Relaxed structures: Pm-3m LiTl(111) on P63/mmc Ru(0001)

1 cell of LiTl(111) on 3 of Ru(0001), with [1-10] along [1-100]; the film is strained by −3.6% and −3.6% in the plane and +1.9% along its normal. The learned potential PET-MAD placed the film on the substrate, for up to three pairs of terminations. DFT then relaxed up to 6 Å on each side of the interface, with the rest of the substrate held and the rest of the film rigid, and the same atoms of each slab alone.

The interface (6 Li, 18 Ru and 6 Tl atoms), relaxed in r2SCAN+rVV10:
30
Lattice="0 4.6751 0 -4.0487 -2.3375 0 0 0 38.4" pbc="T T F"
Ru -4.048 -0.78 7.606
Ru -2.698 1.557 7.606
Ru -1.349 3.895 7.606
Ru -2.699 -1.558 9.658
Ru -1.349 0.78 9.658
Ru 0 3.117 9.658
Ru -2.7 1.557 11.81
Ru -0.001 1.557 11.81
Ru -1.35 3.895 11.81
Ru -4.048 0.778 13.964
Ru -1.351 0.777 13.963
Ru -2.698 3.113 13.964
Ru -4.043 -0.787 16.074
Ru -2.693 1.553 16.087
Ru -1.341 3.889 16.096
Ru -4.025 0.752 18.143
Ru -1.327 0.786 18.141
Ru -2.705 3.106 18.143
Li -1.337 3.892 20.221
Tl -2.684 1.551 20.541
Li -4.033 -0.785 21.144
Tl -1.331 3.874 22.837
Li -2.68 1.537 23.502
Tl -4.018 -0.779 24.631
Li -1.305 -0.75 25.717
Tl -2.656 1.585 26.749
Li -4.006 -0.751 27.672
Tl -1.31 -0.75 28.817
Li -2.664 1.586 29.578
Tl -4.017 -0.75 30.836

The strained slab of Pm-3m LiTl(111) alone (6 Li and 6 Tl atoms), relaxed in r2SCAN+rVV10:
12
Lattice="0 4.6751 0 -4.0487 -2.3375 0 0 0 25.6" pbc="T T F"
Li -1.31 3.905 7.157
Tl -2.661 1.565 8.118
Li -4.006 -0.764 9.171
Tl -1.299 3.923 10.113
Li -2.658 1.571 11.155
Tl -4.016 -0.783 12.218
Li -1.321 3.885 13.215
Tl -2.673 1.545 14.248
Li -4.022 -0.791 15.17
Tl -1.327 3.885 16.315
Li -2.681 1.546 17.076
Tl -4.034 -0.79 18.335

The interface (6 Li, 18 Ru and 6 Tl atoms), relaxed in r2SCAN+rVV10:
30
Lattice="0 4.6751 0 -4.0487 -2.3375 0 0 0 38.4" pbc="T T F"
Ru -4.048 -0.78 7.451
Ru -2.698 1.557 7.451
Ru -1.349 3.895 7.451
Ru -2.699 -1.558 9.503
Ru -1.349 0.78 9.503
Ru 0 3.117 9.503
Ru -2.7 1.557 11.655
Ru -0.001 1.557 11.655
Ru -1.35 3.895 11.655
Ru -4.048 0.777 13.808
Ru -1.349 0.775 13.809
Ru -2.697 3.115 13.808
Ru -4.041 -0.786 15.915
Ru -2.694 1.552 15.932
Ru -1.344 3.89 15.937
Ru -4.025 0.762 17.985
Ru -1.34 0.785 17.984
Ru -2.702 3.101 17.981
Tl -1.343 3.891 20.316
Li -2.693 1.551 20.462
Tl -0.001 1.554 21.971
Li -1.343 -0.757 23.091
Tl -2.68 1.599 24.049
Li -4.046 -0.762 25.064
Tl -1.364 3.887 26.062
Li -2.716 1.551 27.044
Tl -0.016 1.552 28.099
Li -1.366 -0.786 29.062
Tl -2.718 1.551 30.023
Li -0.022 1.55 30.97

The strained slab of Pm-3m LiTl(111) alone (6 Li and 6 Tl atoms), relaxed in r2SCAN+rVV10:
12
Lattice="0 4.6751 0 -4.0487 -2.3375 0 0 0 25.6" pbc="T T F"
Tl -1.325 -0.725 7.227
Li -2.672 1.618 8.528
Tl -4.006 -0.693 9.227
Li -1.338 -0.746 10.404
Tl -2.701 1.569 11.37
Li 0 1.573 12.403
Tl -1.355 -0.772 13.42
Li -2.708 1.567 14.402
Tl -0.007 1.568 15.457
Li -1.357 -0.77 16.42
Tl -2.709 1.567 17.381
Li -0.013 1.566 18.328
